Relaxed structures: P63/mcm Hf5Si3(10-10) on Fm-3m Cu(110)

2 cells of Hf5Si3(10-10) on 9 of Cu(110), with [1-210] along [1-1-4]; the film is strained by −1.9% and −3.5% in the plane and +1.8% along its normal. The learned potential PET-MAD placed the film on the substrate, for up to three pairs of terminations. DFT then relaxed up to 6 Å on each side of the interface, with the rest of the substrate held and the rest of the film rigid, and the same atoms of each slab alone.

The interface (90 Cu, 40 Hf and 24 Si atoms), relaxed in r2SCAN+rVV10:
154
Lattice="2.5239 7.1388 0 -10.0957 3.5694 0 0 0 38.4" pbc="T T F"
Cu -3.782 1.783 6.772
Cu -1.258 1.783 6.772
Cu -8.83 5.352 6.772
Cu -6.306 5.352 6.772
Cu -3.782 5.352 6.772
Cu -1.258 5.352 6.772
Cu 1.266 5.352 6.772
Cu -6.306 8.921 6.772
Cu -3.782 8.921 6.772
Cu -10.092 3.568 7.907
Cu -7.568 3.568 7.907
Cu -5.044 3.568 7.907
Cu -2.52 3.568 7.907
Cu 0.004 3.568 7.907
Cu -7.568 7.137 7.907
Cu -5.044 7.137 7.907
Cu -2.52 7.137 7.907
Cu 0.004 7.137 7.907
Cu -3.781 1.785 9.204
Cu -1.257 1.785 9.204
Cu -8.829 5.354 9.204
Cu -6.305 5.354 9.204
Cu -3.781 5.354 9.204
Cu -1.257 5.354 9.204
Cu 1.267 5.354 9.204
Cu -6.305 8.924 9.204
Cu -3.781 8.924 9.204
Cu -10.094 3.569 10.439
Cu -7.57 3.569 10.439
Cu -5.046 3.569 10.439
Cu -2.523 3.569 10.439
Cu 0.001 3.569 10.439
Cu -7.57 7.139 10.439
Cu -5.046 7.139 10.439
Cu -2.523 7.139 10.439
Cu 0.001 7.139 10.439
Cu -3.786 1.785 11.678
Cu -1.262 1.785 11.678
Cu -8.834 5.354 11.678
Cu -6.31 5.354 11.678
Cu -3.786 5.354 11.678
Cu -1.262 5.354 11.678
Cu 1.262 5.354 11.678
Cu -6.31 8.924 11.678
Cu -3.786 8.923 11.678
Cu -5.055 3.567 12.923
Cu -2.518 3.572 12.932
Cu -7.578 7.144 12.919
Cu -2.524 7.143 12.909
Cu 2.52 7.138 12.921
Cu -7.581 3.563 12.961
Cu -0.003 3.575 12.965
Cu -5.057 7.136 12.961
Cu 0.005 7.151 12.961
Cu -3.777 1.804 14.182
Cu -1.237 1.81 14.249
Cu -6.34 5.347 14.214
Cu -8.841 5.357 14.202
Cu -3.797 5.35 14.174
Cu -1.249 5.369 14.216
Cu 1.242 5.365 14.217
Cu -6.316 8.905 14.228
Cu -3.814 8.915 14.209
Cu -2.527 7.157 15.347
Cu -5.1 3.565 15.395
Cu -2.489 3.584 15.423
Cu -7.59 7.144 15.391
Cu 2.513 7.123 15.381
Cu -7.635 3.518 15.523
Cu -5.077 7.104 15.527
Cu 0.023 7.21 15.507
Cu 0.02 3.617 15.555
Cu -3.791 5.305 16.628
Cu -3.827 1.894 16.668
Cu -8.886 5.329 16.67
Cu -6.368 5.257 16.744
Cu -1.209 5.429 16.748
Cu 1.288 5.42 16.807
Cu -3.885 8.919 16.756
Cu -1.235 1.932 16.905
Cu -6.328 8.772 16.907
Cu -2.594 7.173 17.691
Cu -10.055 3.637 17.758
Cu -7.671 6.928 17.772
Cu -5.117 3.565 17.888
Cu -2.531 3.713 17.907
Cu -0.161 7.403 18.007
Cu -7.71 3.433 18.172
Cu -4.975 6.735 18.184
Cu 0.092 3.921 18.274
Hf -3.527 8.737 19.648
Hf -1.685 5.762 19.687
Hf -6.742 7.829 19.849
Hf 1.47 6.76 19.908
Hf -8.939 5.471 19.972
Hf -1.403 2.668 20.127
Hf -6.371 4.755 20.067
Hf -3.887 3.705 20.243
Si -4.341 6.393 20.603
Si -0.914 8.149 20.575
Si 0.61 4.452 20.728
Si -5.816 10.084 20.71
Si -0.554 0.991 22.149
Si -5.703 2.817 22.107
Si -2.096 4.601 22.133
Si -7.222 6.431 22.115
Hf -2.626 7.281 22.513
Hf -5.145 8.172 22.547
Hf -0.11 6.378 22.555
Hf -7.668 9.066 22.566
Hf -2.966 2.338 23.097
Hf 0.212 3.257 23.144
Hf -7.988 4.162 23.135
Hf -4.818 5.074 23.09
Hf -0.71 0.646 24.833
Hf -5.758 2.43 24.833
Hf -2.015 4.984 24.833
Si 0.894 5.178 24.833
Hf -7.063 6.769 24.833
Si -4.154 6.962 24.833
Si -1.097 7.592 24.833
Si -6.145 9.377 24.833
Hf -2.951 2.345 26.597
Hf 0.224 3.288 26.597
Hf -7.999 4.13 26.597
Hf -4.824 5.073 26.597
Hf -0.102 6.386 27.109
Hf -2.626 7.278 27.111
Hf -5.15 8.17 27.109
Hf -7.674 9.063 27.111
Si -0.593 0.979 27.537
Si -5.641 2.764 27.537
Si -2.132 4.652 27.536
Si -7.18 6.437 27.536
Si 0.672 4.556 29.019
Si -4.375 6.34 29.019
Si -0.874 8.213 29.021
Si -5.922 9.998 29.021
Hf -1.363 2.815 29.445
Hf -3.887 3.708 29.443
Hf -6.411 4.6 29.445
Hf -8.935 5.493 29.443
Hf -1.688 5.914 30.027
Hf 1.484 6.854 30.025
Hf -6.736 7.698 30.027
Hf -3.564 8.639 30.025
Hf -3.267 1.446 31.623
Hf -8.315 3.231 31.623
Hf 0.54 4.183 31.62
Hf -4.508 5.968 31.62
Si -0.365 1.619 31.737
Si -5.413 3.404 31.737
Si -2.359 4.009 31.736
Si -7.407 5.794 31.736

The strained slab of P63/mcm Hf5Si3(10-10) alone (40 Hf and 24 Si atoms), relaxed in r2SCAN+rVV10:
64
Lattice="2.5239 7.1388 0 -10.0957 3.5694 0 0 0 25.6" pbc="T T F"
Hf -1.729 5.862 6.832
Hf 1.497 6.962 6.832
Hf -6.777 7.647 6.832
Hf -3.552 8.747 6.832
Hf -1.378 2.842 7.244
Hf -3.902 3.735 7.241
Hf -6.426 4.627 7.244
Hf -8.95 5.519 7.241
Si 0.661 4.594 7.657
Si -4.387 6.378 7.657
Si -0.894 8.23 7.657
Si -5.942 10.015 7.657
Si -0.603 1.019 9.194
Si -5.651 2.804 9.194
Si -2.154 4.667 9.194
Si -7.202 6.451 9.194
Hf -0.117 6.412 9.594
Hf -2.641 7.305 9.594
Hf -5.164 8.197 9.594
Hf -7.688 9.089 9.594
Hf -2.965 2.371 10.14
Hf 0.208 3.314 10.14
Hf -8.012 4.156 10.14
Hf -4.84 5.099 10.14
Hf -0.725 0.673 11.879
Hf -5.773 2.458 11.879
Hf -2.03 5.011 11.879
Si 0.878 5.205 11.878
Hf -7.078 6.796 11.879
Si -4.17 6.99 11.878
Si -1.112 7.62 11.878
Si -6.16 9.404 11.878
Hf -2.966 2.373 13.642
Hf 0.209 3.316 13.642
Hf -8.014 4.158 13.642
Hf -4.839 5.1 13.642
Hf -0.117 6.413 14.155
Hf -2.641 7.306 14.157
Hf -5.165 8.198 14.155
Hf -7.689 9.09 14.157
Si -0.608 1.006 14.582
Si -5.656 2.791 14.582
Si -2.147 4.68 14.581
Si -7.195 6.464 14.581
Si 0.657 4.583 16.064
Si -4.391 6.368 16.064
Si -0.889 8.241 16.066
Si -5.937 10.025 16.066
Hf -1.378 2.843 16.49
Hf -3.902 3.736 16.489
Hf -6.426 4.627 16.49
Hf -8.95 5.52 16.489
Hf -1.704 5.941 17.073
Hf 1.469 6.882 17.071
Hf -6.752 7.726 17.073
Hf -3.579 8.666 17.071
Hf -3.282 1.474 18.668
Hf -8.33 3.259 18.668
Hf 0.525 4.211 18.666
Hf -4.523 5.995 18.666
Si -0.381 1.647 18.783
Si -5.428 3.431 18.783
Si -2.374 4.037 18.782
Si -7.422 5.821 18.782

The interface (90 Cu, 40 Hf and 24 Si atoms), relaxed in r2SCAN+rVV10:
154
Lattice="2.5239 7.1388 0 -10.0957 3.5694 0 0 0 38.4" pbc="T T F"
Cu -3.782 1.783 6.685
Cu -1.258 1.783 6.685
Cu -8.83 5.352 6.685
Cu -6.306 5.352 6.685
Cu -3.782 5.352 6.685
Cu -1.258 5.352 6.685
Cu 1.266 5.352 6.685
Cu -6.306 8.921 6.685
Cu -3.782 8.921 6.685
Cu -10.092 3.568 7.82
Cu -7.568 3.568 7.82
Cu -5.044 3.568 7.82
Cu -2.52 3.568 7.82
Cu 0.004 3.568 7.82
Cu -7.568 7.137 7.82
Cu -5.044 7.137 7.82
Cu -2.52 7.137 7.82
Cu 0.004 7.137 7.82
Cu -3.781 1.785 9.117
Cu -1.257 1.785 9.117
Cu -8.829 5.354 9.117
Cu -6.305 5.354 9.117
Cu -3.781 5.354 9.117
Cu -1.257 5.354 9.117
Cu 1.267 5.354 9.117
Cu -6.305 8.924 9.117
Cu -3.781 8.924 9.117
Cu -10.094 3.569 10.352
Cu -7.57 3.569 10.352
Cu -5.046 3.569 10.352
Cu -2.523 3.569 10.352
Cu 0.001 3.569 10.352
Cu -7.57 7.139 10.352
Cu -5.046 7.139 10.352
Cu -2.523 7.139 10.352
Cu 0.001 7.139 10.352
Cu -3.786 1.785 11.591
Cu -1.262 1.785 11.591
Cu -8.834 5.354 11.591
Cu -6.31 5.354 11.591
Cu -3.786 5.354 11.591
Cu -1.262 5.354 11.591
Cu 1.262 5.354 11.591
Cu -6.31 8.924 11.591
Cu -3.786 8.923 11.591
Cu -10.09 3.57 12.849
Cu -2.52 3.557 12.839
Cu -2.533 7.152 12.841
Cu -7.581 3.569 12.85
Cu -5.055 3.562 12.861
Cu 0.002 3.559 12.863
Cu -7.574 7.139 12.868
Cu 0.002 7.146 12.859
Cu -5.055 7.15 12.864
Cu -3.791 1.784 14.111
Cu -1.257 1.773 14.138
Cu -8.827 5.361 14.148
Cu -6.303 5.359 14.118
Cu -3.793 5.351 14.068
Cu -1.266 5.358 14.068
Cu 1.245 5.35 14.118
Cu -6.324 8.916 14.147
Cu -3.799 8.935 14.142
Cu -2.545 3.541 15.315
Cu -10.089 3.567 15.345
Cu -7.592 3.568 15.348
Cu -2.517 7.168 15.32
Cu -5.086 3.548 15.399
Cu -0.026 3.535 15.388
Cu -7.58 7.144 15.399
Cu -5.035 7.177 15.393
Cu 0.022 7.157 15.393
Cu -1.255 5.32 16.492
Cu -3.809 5.387 16.49
Cu 1.28 5.261 16.61
Cu -6.355 5.451 16.602
Cu -3.797 1.783 16.692
Cu -1.31 1.83 16.78
Cu -8.928 5.443 16.752
Cu -6.235 8.837 16.758
Cu -3.757 8.875 16.806
Cu -7.562 3.664 17.705
Cu -2.651 3.72 17.744
Cu 2.493 7.052 17.703
Cu -2.416 6.975 17.753
Cu -5.064 3.739 17.868
Cu -0.005 6.989 17.865
Cu -0.067 3.775 18.013
Cu -5.011 6.911 18.018
Cu -7.59 7.147 18.064
Si -6.729 5.296 19.334
Si 1.655 5.45 19.334
Hf -3.801 1.804 19.644
Si -1.667 3.543 19.708
Si -3.414 7.216 19.702
Hf -1.215 0.981 19.89
Hf -6.385 2.638 19.905
Hf -8.85 3.599 19.988
Hf -4.112 4.813 20.26
Hf -0.962 5.941 20.26
Hf 0.965 3.144 20.514
Hf -6.047 7.617 20.495
Si -4.76 2.994 22.123
Hf -6.895 5.01 22.14
Hf 1.817 5.746 22.14
Si -0.316 7.759 22.122
Si 0.248 1.237 22.209
Hf -1.885 3.233 22.247
Hf -3.198 7.519 22.245
Si -5.336 9.516 22.207
Hf -4.131 4.904 23.921
Hf -0.95 5.847 23.919
Hf 0.924 3.118 23.956
Hf -6.007 7.633 23.953
Hf -1.287 0.91 24.45
Hf -3.803 1.806 24.447
Hf -6.32 2.702 24.447
Hf -8.851 3.591 24.455
Si -1.771 3.546 24.89
Si -6.819 5.331 24.89
Si 1.737 5.421 24.89
Si -3.311 7.206 24.89
Si 0.474 1.851 26.394
Si -4.574 3.636 26.394
Si -0.508 7.115 26.394
Si -5.556 8.899 26.394
Hf -0.017 4.482 26.811
Hf -2.541 5.375 26.814
Hf -5.065 6.267 26.811
Hf -7.589 7.16 26.814
Hf -2.215 2.283 27.323
Hf -7.263 4.068 27.323
Hf 2.18 6.685 27.325
Hf -2.868 8.469 27.325
Hf 0.578 2.148 29.06
Hf -4.47 3.933 29.06
Si -1.549 4.157 29.113
Si 1.514 4.806 29.111
Si -6.597 5.942 29.113
Si -3.534 6.59 29.111
Hf -0.615 6.815 29.058
Hf -5.663 8.6 29.058
Hf -2.214 2.295 30.946
Hf -7.262 4.079 30.946
Hf 2.173 6.673 30.945
Hf -2.875 8.458 30.945
Hf -0.019 4.486 31.402
Hf -2.547 5.371 31.396
Hf -5.067 6.27 31.402
Hf -7.595 7.156 31.396
Si 0.471 1.872 31.79
Si -4.577 3.657 31.79
Si -0.521 7.098 31.785
Si -5.569 8.883 31.785

The strained slab of P63/mcm Hf5Si3(10-10) alone (40 Hf and 24 Si atoms), relaxed in r2SCAN+rVV10:
64
Lattice="2.5239 7.1388 0 -10.0957 3.5694 0 0 0 25.6" pbc="T T F"
Si -1.785 3.524 6.641
Si -6.833 5.308 6.641
Si 1.734 5.443 6.64
Si -3.314 7.228 6.64
Hf -1.287 0.914 7.035
Hf -3.811 1.806 7.038
Hf -6.335 2.699 7.035
Hf -8.859 3.591 7.038
Hf 0.916 3.131 7.551
Hf -4.132 4.915 7.551
Hf -0.967 5.837 7.551
Hf -6.015 7.621 7.551
Si 0.247 1.245 9.312
Si -4.801 3.03 9.312
Si -0.298 7.722 9.312
Si -5.346 9.506 9.312
Hf -1.888 3.232 9.361
Hf -6.936 5.017 9.361
Hf 1.838 5.734 9.361
Hf -3.21 7.519 9.361
Hf 0.909 3.114 11.104
Hf -4.138 4.899 11.104
Hf -0.96 5.852 11.103
Hf -6.008 7.637 11.103
Hf -1.287 0.914 11.597
Hf -3.811 1.806 11.594
Hf -6.335 2.699 11.597
Hf -8.859 3.591 11.594
Si -1.779 3.546 12.049
Si -6.827 5.331 12.049
Si 1.729 5.421 12.05
Si -3.319 7.206 12.05
Si 0.466 1.851 13.553
Si -4.582 3.636 13.553
Si -0.516 7.114 13.553
Si -5.564 8.899 13.553
Hf -0.025 4.482 13.97
Hf -2.549 5.375 13.973
Hf -5.073 6.267 13.97
Hf -7.597 7.16 13.973
Hf -2.223 2.283 14.482
Hf -7.271 4.067 14.482
Hf 2.172 6.684 14.485
Hf -2.876 8.469 14.485
Hf 0.57 2.148 16.22
Hf -4.478 3.933 16.22
Hf -0.623 6.815 16.217
Hf -5.671 8.6 16.217
Si -1.557 4.157 16.272
Si 1.506 4.805 16.271
Si -6.605 5.942 16.272
Si -3.542 6.59 16.271
Hf -2.222 2.295 18.106
Hf -7.27 4.079 18.106
Hf 2.165 6.673 18.105
Hf -2.883 8.458 18.105
Hf -0.027 4.485 18.562
Hf -2.555 5.371 18.555
Hf -5.075 6.27 18.562
Hf -7.603 7.156 18.555
Si 0.463 1.872 18.949
Si -4.585 3.657 18.949
Si -0.529 7.098 18.945
Si -5.577 8.883 18.945

The interface (90 Cu, 40 Hf and 24 Si atoms), relaxed in r2SCAN+rVV10:
154
Lattice="2.5239 7.1388 0 -10.0957 3.5694 0 0 0 38.4" pbc="T T F"
Cu -3.782 1.783 6.819
Cu -1.258 1.783 6.819
Cu -8.83 5.352 6.819
Cu -6.306 5.352 6.819
Cu -3.782 5.352 6.819
Cu -1.258 5.352 6.819
Cu 1.266 5.352 6.819
Cu -6.306 8.921 6.819
Cu -3.782 8.921 6.819
Cu -10.092 3.568 7.954
Cu -7.568 3.568 7.954
Cu -5.044 3.568 7.954
Cu -2.52 3.568 7.954
Cu 0.004 3.568 7.954
Cu -7.568 7.137 7.954
Cu -5.044 7.137 7.954
Cu -2.52 7.137 7.954
Cu 0.004 7.137 7.954
Cu -3.781 1.785 9.251
Cu -1.257 1.785 9.251
Cu -8.829 5.354 9.251
Cu -6.305 5.354 9.251
Cu -3.781 5.354 9.251
Cu -1.257 5.354 9.251
Cu 1.267 5.354 9.251
Cu -6.305 8.924 9.251
Cu -3.781 8.924 9.251
Cu -10.094 3.569 10.486
Cu -7.57 3.569 10.486
Cu -5.046 3.569 10.486
Cu -2.523 3.569 10.486
Cu 0.001 3.569 10.486
Cu -7.57 7.139 10.486
Cu -5.046 7.139 10.486
Cu -2.523 7.139 10.486
Cu 0.001 7.139 10.486
Cu -3.786 1.785 11.724
Cu -1.262 1.785 11.724
Cu -8.834 5.354 11.724
Cu -6.31 5.354 11.724
Cu -3.786 5.354 11.724
Cu -1.262 5.354 11.724
Cu 1.262 5.354 11.724
Cu -6.31 8.924 11.724
Cu -3.786 8.923 11.724
Cu -5.041 3.544 12.959
Cu -7.58 3.554 12.996
Cu -2.501 3.566 12.985
Cu -0.003 3.568 13.021
Cu -7.6 7.141 12.984
Cu -0.008 7.145 13.013
Cu -5.06 7.164 12.958
Cu -2.521 7.154 12.996
Cu -7.571 10.703 13.013
Cu -6.315 5.344 14.15
Cu -3.79 5.364 14.151
Cu -1.22 1.749 14.28
Cu -3.761 1.79 14.252
Cu -8.818 5.31 14.318
Cu -1.288 5.396 14.316
Cu 1.207 5.389 14.277
Cu -6.347 8.919 14.251
Cu -3.792 8.924 14.26
Cu -5.051 3.556 15.429
Cu -5.061 7.154 15.424
Cu -2.475 3.516 15.463
Cu -0.008 3.567 15.533
Cu -7.637 7.194 15.461
Cu -7.628 3.426 15.569
Cu 0.007 7.224 15.616
Cu -2.485 7.28 15.568
Cu -7.598 10.62 15.616
Cu -6.535 5.316 16.475
Cu -3.585 5.394 16.477
Cu -1.268 1.795 16.829
Cu 1.243 5.34 16.826
Cu -3.826 1.908 16.917
Cu -8.951 5.183 16.852
Cu -1.169 5.522 16.852
Cu -6.294 8.799 16.917
Cu -3.796 8.923 16.941
Cu -5.122 4.041 17.764
Cu -5 6.676 17.758
Cu -7.547 6.853 17.947
Cu -0.016 3.566 18.003
Cu -2.579 3.856 17.95
Cu -7.612 3.403 18.296
Cu -2.512 7.295 18.296
Cu -2.405 0.988 18.784
Cu -7.725 9.699 18.789
Si -6.508 5.125 19.534
Si -3.631 5.573 19.531
Hf -9.475 4.923 19.681
Hf -0.66 5.768 19.683
Hf -4.457 2.735 19.758
Si -1.534 3.089 19.785
Si -8.6 7.6 19.788
Hf -5.679 7.957 19.762
Hf -7.258 3.193 21.401
Hf -2.88 7.499 21.401
Hf -2.208 1.315 21.549
Hf -7.93 9.376 21.551
Hf -2.569 4.427 21.907
Hf -5.069 5.346 21.875
Hf -7.568 6.265 21.91
Hf -0.021 3.561 22
Si -4.604 2.696 22.423
Si -9.581 4.522 22.399
Si -0.557 6.171 22.4
Si -5.533 7.996 22.424
Si -1.791 2.633 23.918
Si -6.81 4.412 23.877
Si -3.328 6.28 23.877
Si -8.348 8.059 23.919
Hf 1.241 7.131 24.334
Hf -1.289 8.01 24.342
Hf -3.807 8.915 24.34
Hf -6.325 9.821 24.342
Hf -4.132 3.982 24.848
Hf -0.959 4.926 24.847
Hf -9.18 5.767 24.848
Hf -6.007 6.711 24.847
Si -4.803 2.091 26.61
Hf -1.892 2.283 26.611
Si -9.851 3.875 26.61
Hf -6.94 4.068 26.611
Hf -3.197 6.621 26.611
Si -0.288 6.815 26.61
Hf -8.245 8.406 26.611
Si -5.336 8.6 26.61
Hf -4.133 3.985 28.343
Hf -0.961 4.921 28.342
Hf -9.181 5.77 28.343
Hf -6.009 6.706 28.342
Hf 1.24 7.131 28.898
Hf -1.284 8.024 28.897
Hf -3.808 8.916 28.898
Hf -6.331 9.809 28.897
Si -1.771 2.631 29.283
Si -6.819 4.415 29.283
Si -3.321 6.276 29.282
Si -8.369 8.061 29.282
Si -4.581 2.711 30.841
Si -9.629 4.496 30.841
Si -0.508 6.195 30.836
Si -5.556 7.979 30.836
Hf -0.022 3.559 31.211
Hf -2.544 4.453 31.208
Hf -5.07 5.343 31.211
Hf -7.592 6.238 31.208
Hf -2.205 1.411 31.67
Hf -7.253 3.196 31.67
Hf -2.892 7.497 31.67
Hf -7.94 9.282 31.67

The strained slab of P63/mcm Hf5Si3(10-10) alone (40 Hf and 24 Si atoms), relaxed in r2SCAN+rVV10:
64
Lattice="2.5239 7.1388 0 -10.0957 3.5694 0 0 0 25.6" pbc="T T F"
Si -1.549 3.263 6.793
Si -6.596 5.047 6.793
Si -3.548 5.645 6.793
Si -8.597 7.43 6.792
Hf -4.454 3.079 6.92
Hf -9.502 4.864 6.92
Hf -0.643 5.829 6.919
Hf -5.691 7.613 6.919
Hf -2.227 1.347 8.522
Hf -7.275 3.132 8.522
Hf -2.87 7.561 8.522
Hf -7.918 9.346 8.522
Hf -0.024 3.561 9.086
Hf -2.548 4.454 9.085
Hf -5.072 5.346 9.086
Hf -7.596 6.239 9.084
Si -4.583 2.712 9.533
Si -9.631 4.497 9.533
Si -0.513 6.196 9.532
Si -5.561 7.98 9.532
Si -1.778 2.618 11.004
Si -6.826 4.403 11.004
Si -3.319 6.29 11.004
Si -8.367 8.074 11.004
Hf 1.237 7.131 11.443
Hf -1.287 8.023 11.445
Hf -3.81 8.916 11.443
Hf -6.335 9.808 11.445
Hf -4.135 3.982 11.961
Hf -0.962 4.926 11.96
Hf -9.183 5.767 11.961
Hf -6.01 6.711 11.96
Si -4.806 2.091 13.723
Hf -1.895 2.284 13.724
Si -9.854 3.876 13.723
Hf -6.943 4.068 13.724
Hf -3.2 6.622 13.724
Si -0.292 6.815 13.723
Hf -8.248 8.407 13.724
Si -5.339 8.6 13.723
Hf -4.136 3.986 15.456
Hf -0.965 4.922 15.455
Hf -9.184 5.77 15.456
Hf -6.012 6.707 15.455
Hf 1.236 7.132 16.011
Hf -1.287 8.025 16.009
Hf -3.812 8.916 16.011
Hf -6.335 9.809 16.009
Si -1.774 2.631 16.395
Si -6.822 4.416 16.395
Si -3.324 6.277 16.395
Si -8.372 8.062 16.395
Si -0.511 6.195 17.948
Si -5.559 7.98 17.948
Si -4.585 2.712 17.953
Si -9.633 4.497 17.953
Hf -0.026 3.559 18.324
Hf -2.547 4.454 18.321
Hf -5.074 5.344 18.324
Hf -7.595 6.238 18.321
Hf -2.209 1.412 18.783
Hf -7.256 3.196 18.783
Hf -2.895 7.498 18.783
Hf -7.943 9.282 18.783
